Relaxed structures from a DFT study of Sb on Ag's site at the intrinsic stacking fault on (111) in Ag (Fm-3m)

They can include metastable forms, forms that only their symmetry keeps from distorting, and reference structures, such as a clean host or a free molecule. Many lattices were held, and may come from another functional. Learned potentials proposed many of the starting structures, and made any amorphous part.

A periodic cell with the fault and a point defect at one site (131 Ag and 1 Sb atoms), relaxed in r2SCAN:
132
Lattice="8.7106 -5.0291 0 0 10.0582 0 0 0 26.1051" pbc="T T T"
Ag 1.452 -0.839 2.347
Ag -0.001 1.677 2.347
Ag 2.904 1.677 2.347
Ag 5.807 -3.353 2.353
Ag 4.356 -0.838 2.352
Ag 7.258 -0.838 2.353
Ag 5.808 1.677 2.353
Ag 1.452 4.191 2.352
Ag 4.356 4.191 2.353
Ag 7.259 4.191 2.352
Ag 0 6.705 2.353
Ag 2.904 6.705 2.353
Ag 7.259 -4.19 4.718
Ag 2.903 -1.676 4.718
Ag 5.807 -1.676 4.723
Ag 1.452 0.838 4.711
Ag 4.355 0.839 4.718
Ag 7.259 0.838 4.721
Ag 0 3.352 4.718
Ag 2.904 3.352 4.718
Ag 5.808 3.353 4.723
Ag 1.452 5.867 4.723
Ag 4.355 5.867 4.721
Ag 0.001 8.382 4.718
Ag 7.254 -2.512 7.086
Ag 2.905 -0.001 7.082
Ag 5.808 0.002 7.088
Ag 8.708 0 7.088
Ag 1.452 2.516 7.082
Ag 4.36 2.517 7.086
Ag 7.26 2.513 7.088
Ag 2.906 5.029 7.088
Ag 5.806 5.031 7.088
Ag 8.709 5.028 7.082
Ag 1.452 7.539 7.086
Ag 4.354 7.542 7.088
Ag 8.688 -3.34 9.428
Ag 2.926 1.689 9.428
Ag 1.452 9.194 9.428
Ag 4.364 -0.843 9.456
Ag 7.256 -0.834 9.46
Ag 5.812 1.677 9.46
Ag 8.709 1.672 9.46
Ag 1.452 4.201 9.456
Ag 4.359 4.195 9.46
Ag 7.25 4.186 9.456
Ag 2.905 6.701 9.46
Ag 5.802 6.706 9.46
Ag 5.803 -1.674 11.851
Ag 8.683 -1.638 11.851
Sb 1.452 0.838 11.854
Ag 4.402 0.843 11.851
Ag 7.259 0.838 11.85
Ag 8.691 3.31 11.851
Ag 2.931 3.391 11.851
Ag 5.811 3.355 11.851
Ag 1.452 5.863 11.851
Ag 4.355 5.867 11.85
Ag 7.212 5.872 11.851
Ag 2.923 8.339 11.851
Ag 4.364 -0.843 14.249
Ag 7.254 -0.834 14.246
Ag 5.813 1.678 14.246
Ag 8.709 1.67 14.246
Ag 1.452 4.201 14.249
Ag 4.36 4.195 14.246
Ag 7.25 4.186 14.249
Ag 2.905 6.699 14.246
Ag 5.801 6.707 14.246
Ag 8.687 -3.339 14.278
Ag 2.927 1.69 14.278
Ag 1.452 9.193 14.278
Ag 2.907 -1.678 16.621
Ag 5.81 -1.678 16.624
Ag 1.452 0.838 16.625
Ag 4.359 0.836 16.621
Ag 7.259 0.838 16.623
Ag 0 3.357 16.621
Ag 2.903 3.357 16.621
Ag 5.805 3.351 16.624
Ag 8.707 3.351 16.621
Ag 1.452 5.87 16.624
Ag 4.355 5.867 16.623
Ag 7.256 5.865 16.621
Ag 4.354 -2.515 18.988
Ag 7.26 -2.515 18.988
Ag 0 0 18.992
Ag 2.904 0 18.992
Ag 5.807 0.001 18.988
Ag 1.452 2.515 18.992
Ag 4.354 2.514 18.988
Ag 7.26 2.514 18.988
Ag -0.001 5.028 18.988
Ag 2.904 5.028 18.988
Ag 5.807 5.03 18.988
Ag 1.452 7.546 18.988
Ag 5.807 -3.353 21.354
Ag 1.452 -0.838 21.361
Ag 4.355 -0.838 21.357
Ag 7.259 -0.838 21.354
Ag 0 1.676 21.361
Ag 2.904 1.676 21.361
Ag 5.807 1.676 21.354
Ag 1.452 4.191 21.357
Ag 4.355 4.191 21.354
Ag 7.259 4.191 21.357
Ag 0 6.706 21.354
Ag 2.904 6.706 21.354
Ag 7.258 -4.191 23.724
Ag 2.904 -1.677 23.724
Ag 5.807 -1.676 23.723
Ag 1.452 0.838 23.725
Ag 4.356 0.838 23.724
Ag 7.259 0.838 23.721
Ag -0.001 3.353 23.724
Ag 2.904 3.353 23.724
Ag 5.807 3.353 23.723
Ag 1.452 5.867 23.723
Ag 4.355 5.867 23.721
Ag 0 8.381 23.724
Ag 4.355 -2.514 26.09
Ag 7.258 -2.514 26.09
Ag 0 0 26.089
Ag 2.904 0 26.089
Ag 5.807 0 26.09
Ag 1.452 2.515 26.089
Ag 4.356 2.515 26.09
Ag 7.259 2.515 26.09
Ag 0 5.029 26.09
Ag 2.904 5.029 26.09
Ag 5.808 5.029 26.09
Ag 1.452 7.543 26.09

A periodic cell with the fault and a point defect at one site (131 Ag and 1 Sb atoms), relaxed in r2SCAN:
132
Lattice="8.7106 -5.0291 0 0 10.0582 0 0 0 26.1051" pbc="T T T"
Ag 5.807 -3.353 2.349
Ag 1.452 -0.839 2.346
Ag 4.355 -0.839 2.346
Ag 0 1.677 2.346
Ag 2.904 1.676 2.336
Ag 5.807 1.677 2.346
Ag 1.451 4.191 2.346
Ag 4.356 4.191 2.346
Ag 0 6.705 2.349
Ag 7.258 -0.837 2.351
Ag 7.26 4.192 2.351
Ag 2.904 6.704 2.351
Ag 7.258 -4.188 4.717
Ag 5.806 -1.679 4.717
Ag 8.706 -1.674 4.714
Ag 1.451 0.838 4.707
Ag 4.356 0.838 4.707
Ag 7.26 0.841 4.717
Ag 2.904 3.354 4.707
Ag 5.812 3.355 4.714
Ag 1.449 5.867 4.717
Ag 4.358 5.867 4.717
Ag 0.001 8.379 4.717
Ag 2.904 8.376 4.714
Ag 7.255 -2.515 7.09
Ag 2.904 -0.027 7.053
Ag 5.817 -0.006 7.081
Ag 8.709 0.004 7.09
Ag 1.429 2.528 7.053
Ag 4.378 2.528 7.053
Ag 7.263 2.514 7.09
Ag 2.904 5.041 7.081
Ag 5.809 5.033 7.09
Ag 8.7 5.023 7.081
Ag 1.45 7.54 7.09
Ag 4.357 7.54 7.09
Ag 5.807 -3.353 9.475
Ag 8.666 -3.352 9.476
Ag 4.378 -0.877 9.476
Ag 7.259 -0.838 9.475
Sb 2.904 1.676 9.479
Ag 5.852 1.677 9.476
Ag 1.429 4.23 9.476
Ag 4.378 4.23 9.476
Ag 7.259 4.191 9.475
Ag 0 6.705 9.475
Ag 2.904 6.705 9.475
Ag 1.43 9.181 9.476
Ag 5.809 -1.68 11.865
Ag 8.7 -1.67 11.874
Ag 1.428 0.825 11.901
Ag 4.379 0.825 11.901
Ag 7.263 0.838 11.865
Ag 8.708 3.349 11.865
Ag 2.904 3.38 11.901
Ag 5.818 3.359 11.874
Ag 1.45 5.871 11.865
Ag 4.357 5.871 11.865
Ag 7.255 5.867 11.865
Ag 2.904 8.369 11.874
Ag 5.807 -3.353 14.246
Ag 8.707 -3.351 14.247
Ag 4.355 -0.842 14.247
Ag 7.255 -0.836 14.249
Ag 5.81 1.678 14.247
Ag 1.448 4.193 14.247
Ag 4.359 4.193 14.247
Ag 7.263 4.193 14.249
Ag 0 6.705 14.246
Ag 2.904 6.701 14.249
Ag 1.452 9.216 14.247
Ag 2.904 1.676 14.252
Ag 7.259 -4.19 16.617
Ag 2.904 -1.676 16.616
Ag 5.806 -1.677 16.617
Ag 1.451 0.838 16.62
Ag 4.356 0.838 16.62
Ag 7.258 0.84 16.617
Ag 0.001 3.352 16.616
Ag 2.904 3.353 16.62
Ag 5.806 3.352 16.616
Ag 1.451 5.866 16.617
Ag 4.356 5.866 16.617
Ag 0.001 8.382 16.617
Ag 4.355 -2.515 18.983
Ag 7.259 -2.515 18.983
Ag 0 0 18.986
Ag 2.904 -0.001 18.988
Ag 5.807 0 18.986
Ag 1.451 2.515 18.988
Ag 4.356 2.515 18.988
Ag 7.259 2.515 18.983
Ag 0 5.029 18.983
Ag 2.904 5.029 18.986
Ag 5.807 5.029 18.983
Ag 1.452 7.544 18.983
Ag 5.807 -3.353 21.349
Ag 0 6.705 21.349
Ag 1.452 -0.838 21.352
Ag 4.355 -0.838 21.352
Ag 7.259 -0.838 21.352
Ag 0 1.676 21.352
Ag 2.904 1.676 21.353
Ag 5.807 1.676 21.352
Ag 1.452 4.191 21.352
Ag 4.355 4.191 21.352
Ag 7.259 4.191 21.352
Ag 2.904 6.706 21.352
Ag 7.259 -4.19 23.718
Ag 2.904 -1.677 23.718
Ag 5.806 -1.677 23.718
Ag 1.451 0.838 23.717
Ag 4.356 0.838 23.717
Ag 7.259 0.839 23.718
Ag -0.001 3.353 23.718
Ag 2.904 3.353 23.717
Ag 5.808 3.353 23.718
Ag 1.451 5.867 23.718
Ag 4.356 5.867 23.718
Ag 0.001 8.382 23.718
Ag 4.355 -2.515 26.087
Ag 7.258 -2.514 26.087
Ag 0 0 26.085
Ag 2.904 -0.002 26.08
Ag 5.807 0 26.085
Ag 1.45 2.515 26.08
Ag 4.357 2.515 26.08
Ag 7.26 2.515 26.087
Ag -0.001 5.029 26.087
Ag 2.904 5.029 26.085
Ag 5.808 5.029 26.087
Ag 1.452 7.543 26.087

A periodic cell with the fault and a point defect at one site (131 Ag and 1 Sb atoms), relaxed in r2SCAN:
132
Lattice="8.7106 -5.0291 0 0 10.0582 0 0 0 26.1051" pbc="T T T"
Ag 5.802 -3.35 2.341
Ag 1.453 -0.839 2.335
Ag 4.357 -0.836 2.345
Ag 7.256 -0.838 2.345
Ag 0 1.678 2.335
Ag 2.908 1.679 2.341
Ag 5.809 1.674 2.345
Ag 1.455 4.191 2.345
Ag 4.354 4.194 2.345
Ag 7.258 4.19 2.335
Ag 0 6.7 2.341
Ag 2.902 6.703 2.345
Ag 7.236 -4.177 4.68
Ag 2.914 -1.682 4.708
Ag 5.805 -1.673 4.718
Ag 4.359 0.838 4.718
Ag 7.257 0.835 4.718
Ag 1.475 0.852 4.68
Ag 5.797 3.347 4.708
Ag 0 3.365 4.708
Ag 2.906 3.356 4.718
Ag 1.454 5.864 4.718
Ag 4.351 5.867 4.718
Ag 0 8.355 4.68
Ag 4.355 -2.514 7.104
Ag 7.236 -2.476 7.103
Sb 0 0 7.103
Ag 2.949 0 7.103
Ag 5.807 0 7.104
Ag 4.355 2.515 7.104
Ag 7.236 2.475 7.103
Ag 1.474 2.554 7.103
Ag 0 5.029 7.104
Ag 2.904 5.029 7.104
Ag 5.762 5.029 7.103
Ag 1.474 7.505 7.103
Ag 5.797 -3.347 9.498
Ag 1.475 -0.852 9.526
Ag 4.36 -0.838 9.489
Ag 7.257 -0.835 9.489
Ag 0 1.704 9.526
Ag 2.914 1.682 9.498
Ag 5.805 1.673 9.489
Ag 1.454 4.194 9.489
Ag 4.351 4.191 9.489
Ag 7.235 4.177 9.526
Ag 0 6.693 9.498
Ag 2.905 6.702 9.489
Ag 7.258 -4.19 11.874
Ag 2.908 -1.679 11.87
Ag 5.808 -1.673 11.865
Ag 1.453 0.839 11.874
Ag 4.357 0.836 11.865
Ag 7.256 0.838 11.865
Ag 5.802 3.35 11.87
Ag 0 3.358 11.87
Ag 2.902 3.356 11.865
Ag 1.455 5.867 11.865
Ag 4.353 5.865 11.865
Ag 0 8.38 11.874
Ag 5.807 -3.353 14.241
Ag 1.452 -0.838 14.246
Ag 4.355 -0.837 14.242
Ag 7.258 -0.839 14.242
Ag 0 1.677 14.246
Ag 2.903 1.676 14.241
Ag 5.808 1.676 14.242
Ag 1.452 4.19 14.242
Ag 4.356 4.192 14.242
Ag 7.258 4.191 14.246
Ag 0 6.706 14.241
Ag 2.903 6.705 14.242
Ag 7.258 -4.191 16.617
Ag 2.903 -1.676 16.614
Ag 5.807 -1.676 16.611
Ag 1.452 0.839 16.617
Ag 4.355 0.838 16.611
Ag 7.259 0.838 16.611
Ag 0 3.352 16.614
Ag 2.903 3.353 16.611
Ag 5.807 3.353 16.614
Ag 1.452 5.867 16.611
Ag 4.355 5.867 16.611
Ag 0 8.381 16.617
Ag 4.356 -2.515 18.98
Ag 7.259 -2.514 18.981
Ag 0 0 18.982
Ag 2.904 0 18.981
Ag 5.807 0 18.978
Ag 1.452 2.515 18.981
Ag 4.355 2.514 18.98
Ag 7.259 2.514 18.981
Ag 0 5.029 18.98
Ag 2.904 5.029 18.978
Ag 5.807 5.029 18.981
Ag 1.452 7.543 18.981
Ag 5.806 -3.352 21.347
Ag 1.452 -0.839 21.346
Ag 4.355 -0.838 21.347
Ag 7.258 -0.839 21.347
Ag 0 1.677 21.346
Ag 2.904 1.677 21.347
Ag 5.808 1.676 21.347
Ag 1.452 4.191 21.347
Ag 4.355 4.192 21.347
Ag 7.258 4.191 21.346
Ag 0 6.705 21.347
Ag 2.903 6.705 21.347
Ag 7.257 -4.19 23.709
Ag 2.903 -1.676 23.713
Ag 5.806 -1.676 23.715
Ag 1.453 0.839 23.709
Ag 4.356 0.839 23.715
Ag 7.259 0.837 23.715
Ag 0 3.352 23.713
Ag 2.904 3.353 23.715
Ag 5.808 3.353 23.713
Ag 1.452 5.866 23.715
Ag 4.355 5.868 23.715
Ag 0 8.38 23.709
Ag 4.354 -2.514 26.085
Ag 7.258 -2.515 26.079
Ag 0 0 26.069
Ag 2.904 0.001 26.079
Ag 5.807 0 26.083
Ag 1.453 2.514 26.079
Ag 4.357 2.515 26.085
Ag 7.259 2.514 26.079
Ag 0 5.027 26.085
Ag 2.904 5.029 26.083
Ag 5.807 5.03 26.079
Ag 1.451 7.543 26.079

A periodic cell with the fault and a point defect at one site (131 Ag and 1 Sb atoms), relaxed in r2SCAN:
132
Lattice="8.7106 -5.0291 0 0 10.0582 0 0 0 26.1051" pbc="T T T"
Ag 5.807 -3.353 2.359
Ag 8.666 -3.353 2.359
Ag 4.378 -0.877 2.359
Ag 7.259 -0.838 2.359
Sb 2.904 1.676 2.36
Ag 5.852 1.676 2.359
Ag 1.429 4.23 2.359
Ag 4.378 4.23 2.359
Ag 7.259 4.191 2.359
Ag 0 6.705 2.359
Ag 2.904 6.705 2.359
Ag 1.429 9.181 2.359
Ag 5.809 -1.68 4.744
Ag 7.263 0.838 4.744
Ag 8.709 3.349 4.744
Ag 1.45 5.871 4.744
Ag 4.358 5.871 4.744
Ag 7.255 5.867 4.744
Ag 8.7 -1.67 4.754
Ag 1.428 0.825 4.782
Ag 4.379 0.825 4.782
Ag 2.904 3.38 4.782
Ag 5.818 3.359 4.754
Ag 2.904 8.37 4.754
Ag 4.358 -2.514 7.117
Ag 7.258 -2.517 7.117
Ag 2.904 -0.001 7.127
Ag 5.812 -0.003 7.121
Ag 1.451 2.515 7.127
Ag 4.357 2.515 7.127
Ag 7.26 2.512 7.117
Ag 0.001 5.032 7.117
Ag 2.904 5.035 7.121
Ag 5.806 5.032 7.117
Ag 8.706 5.026 7.121
Ag 1.449 7.544 7.117
Ag 5.807 -3.353 9.485
Ag 1.451 -0.838 9.489
Ag 4.356 -0.838 9.489
Ag 7.26 -0.839 9.483
Ag 0 1.676 9.489
Ag 2.904 1.676 9.497
Ag 5.807 1.676 9.489
Ag 1.452 4.191 9.489
Ag 4.355 4.191 9.489
Ag 7.258 4.19 9.483
Ag 0 6.705 9.485
Ag 2.904 6.707 9.483
Ag 7.259 -4.191 11.856
Ag 2.904 -1.676 11.859
Ag 5.807 -1.677 11.856
Ag 1.451 0.837 11.863
Ag 4.357 0.837 11.863
Ag 7.259 0.838 11.856
Ag 0 3.353 11.859
Ag 2.904 3.354 11.863
Ag 5.807 3.353 11.859
Ag 1.452 5.868 11.856
Ag 4.355 5.868 11.856
Ag 0 8.382 11.856
Ag 5.807 -3.353 14.23
Ag 1.452 -0.839 14.234
Ag 4.355 -0.839 14.234
Ag 7.258 -0.838 14.233
Ag -0.001 1.677 14.234
Ag 2.904 1.676 14.234
Ag 5.808 1.677 14.234
Ag 1.451 4.191 14.234
Ag 4.356 4.191 14.234
Ag 7.26 4.191 14.233
Ag 0 6.705 14.23
Ag 2.904 6.705 14.233
Ag 7.259 -4.19 16.604
Ag 2.904 -1.677 16.604
Ag 5.806 -1.677 16.604
Ag 1.451 0.838 16.602
Ag 4.356 0.838 16.602
Ag 7.259 0.839 16.604
Ag -0.001 3.353 16.604
Ag 2.904 3.353 16.602
Ag 5.808 3.353 16.604
Ag 1.451 5.867 16.604
Ag 4.356 5.867 16.604
Ag 0.001 8.382 16.604
Ag 4.355 -2.515 18.973
Ag 7.258 -2.514 18.973
Ag 0 0 18.97
Ag 2.904 -0.002 18.966
Ag 5.807 0 18.97
Ag 1.45 2.515 18.966
Ag 4.357 2.515 18.966
Ag 7.26 2.515 18.973
Ag -0.001 5.03 18.973
Ag 2.904 5.029 18.97
Ag 5.808 5.03 18.973
Ag 1.452 7.543 18.973
Ag 5.807 -3.353 21.34
Ag 1.452 -0.839 21.336
Ag 4.355 -0.839 21.336
Ag 7.257 -0.837 21.342
Ag 0 1.677 21.336
Ag 2.904 1.676 21.327
Ag 5.807 1.677 21.336
Ag 1.451 4.191 21.336
Ag 4.356 4.191 21.336
Ag 7.26 4.192 21.342
Ag 0 6.705 21.34
Ag 2.904 6.704 21.342
Ag 7.257 -4.188 23.706
Ag 5.806 -1.679 23.706
Ag 8.706 -1.674 23.703
Ag 1.451 0.838 23.697
Ag 4.357 0.838 23.697
Ag 7.26 0.841 23.706
Ag 2.904 3.354 23.697
Ag 5.812 3.356 23.703
Ag 1.449 5.867 23.706
Ag 4.358 5.867 23.706
Ag 0.002 8.379 23.706
Ag 2.904 8.376 23.703
Ag 2.904 -0.027 26.041
Ag 1.429 2.528 26.041
Ag 4.379 2.528 26.041
Ag 7.255 -2.515 26.079
Ag 5.818 -0.006 26.07
Ag 8.709 0.004 26.079
Ag 7.263 2.514 26.079
Ag 2.904 5.041 26.07
Ag 5.809 5.033 26.079
Ag 8.7 5.023 26.07
Ag 1.45 7.54 26.079
Ag 4.358 7.54 26.079

A periodic cell with the fault and a point defect at one site (131 Ag and 1 Sb atoms), relaxed in r2SCAN:
132
Lattice="8.7106 -5.0291 0 0 10.0582 0 0 0 26.1051" pbc="T T T"
Ag 5.797 -3.347 2.382
Ag 1.475 -0.852 2.411
Ag 4.36 -0.838 2.373
Ag 7.257 -0.834 2.373
Ag 0 1.704 2.411
Ag 2.914 1.682 2.382
Ag 5.805 1.673 2.373
Ag 1.454 4.195 2.373
Ag 4.351 4.191 2.373
Ag 7.235 4.177 2.411
Ag 0 6.693 2.382
Ag 2.906 6.702 2.373
Ag 2.908 -1.679 4.749
Ag 5.809 -1.674 4.746
Ag 4.357 0.836 4.746
Ag 7.256 0.838 4.746
Ag 5.802 3.35 4.749
Ag 0 3.358 4.749
Ag 2.902 3.355 4.746
Ag 1.455 5.867 4.746
Ag 4.354 5.865 4.746
Ag 7.258 -4.19 4.755
Ag 1.453 0.839 4.755
Ag 0 8.38 4.755
Ag 4.357 -2.515 7.111
Ag 7.259 -2.514 7.116
Ag 0 0 7.125
Ag 2.904 -0.001 7.116
Ag 5.807 0 7.113
Ag 1.451 2.515 7.116
Ag 4.354 2.514 7.111
Ag 7.258 2.515 7.116
Ag 0 5.031 7.111
Ag 2.904 5.029 7.113
Ag 5.807 5.028 7.116
Ag 1.453 7.544 7.116
Ag 5.807 -3.353 9.483
Ag 1.453 -0.839 9.487
Ag 4.356 -0.839 9.481
Ag 7.259 -0.838 9.481
Ag 0 1.678 9.487
Ag 2.903 1.676 9.483
Ag 5.807 1.676 9.481
Ag 1.452 4.192 9.481
Ag 4.355 4.191 9.481
Ag 7.257 4.19 9.487
Ag 0 6.706 9.483
Ag 2.904 6.705 9.481
Ag 7.258 -4.19 11.854
Ag 2.904 -1.677 11.854
Ag 5.807 -1.676 11.852
Ag 1.453 0.839 11.854
Ag 4.355 0.838 11.852
Ag 7.259 0.838 11.852
Ag 0 3.353 11.854
Ag 2.903 3.353 11.852
Ag 5.807 3.353 11.854
Ag 1.452 5.868 11.852
Ag 4.355 5.867 11.852
Ag 0 8.381 11.854
Ag 5.807 -3.353 14.227
Ag 1.453 -0.839 14.226
Ag 4.355 -0.838 14.228
Ag 7.259 -0.838 14.228
Ag 0 1.677 14.226
Ag 2.904 1.677 14.227
Ag 5.807 1.676 14.228
Ag 1.452 4.191 14.228
Ag 4.355 4.191 14.228
Ag 7.258 4.19 14.226
Ag 0 6.705 14.227
Ag 2.903 6.705 14.228
Ag 7.257 -4.19 16.594
Ag 2.903 -1.676 16.598
Ag 5.807 -1.676 16.6
Ag 1.453 0.839 16.594
Ag 4.356 0.839 16.6
Ag 7.259 0.838 16.6
Ag 0 3.352 16.598
Ag 2.904 3.353 16.6
Ag 5.807 3.353 16.598
Ag 1.452 5.867 16.6
Ag 4.355 5.868 16.6
Ag 0 8.38 16.594
Ag 4.354 -2.514 18.969
Ag 7.258 -2.515 18.964
Ag 0 0 18.955
Ag 2.904 0.001 18.964
Ag 5.807 0 18.967
Ag 1.453 2.514 18.964
Ag 4.357 2.515 18.969
Ag 7.259 2.514 18.964
Ag 0 5.028 18.969
Ag 2.904 5.029 18.967
Ag 5.807 5.03 18.964
Ag 1.451 7.543 18.964
Ag 5.802 -3.35 21.331
Ag 1.453 -0.839 21.325
Ag 4.357 -0.836 21.335
Ag 7.256 -0.838 21.335
Ag 0 1.678 21.325
Ag 2.908 1.679 21.331
Ag 5.809 1.674 21.335
Ag 1.455 4.191 21.335
Ag 4.354 4.194 21.335
Ag 7.258 4.19 21.325
Ag 0 6.7 21.331
Ag 2.902 6.703 21.335
Ag 7.235 -4.177 23.67
Ag 2.914 -1.682 23.698
Ag 5.805 -1.673 23.707
Ag 4.36 0.838 23.707
Ag 7.257 0.834 23.707
Ag 1.475 0.852 23.67
Ag 5.797 3.347 23.698
Ag 0 3.365 23.698
Ag 2.906 3.357 23.707
Ag 1.454 5.864 23.707
Ag 4.351 5.867 23.707
Ag 0 8.355 23.67
Ag 4.355 -2.515 26.093
Ag 7.236 -2.476 26.093
Sb 0 0 26.093
Ag 2.948 0 26.093
Ag 5.807 0 26.093
Ag 4.355 2.515 26.093
Ag 7.236 2.476 26.093
Ag 1.474 2.553 26.093
Ag 0 5.029 26.093
Ag 2.904 5.029 26.093
Ag 5.762 5.029 26.093
Ag 1.474 7.505 26.093
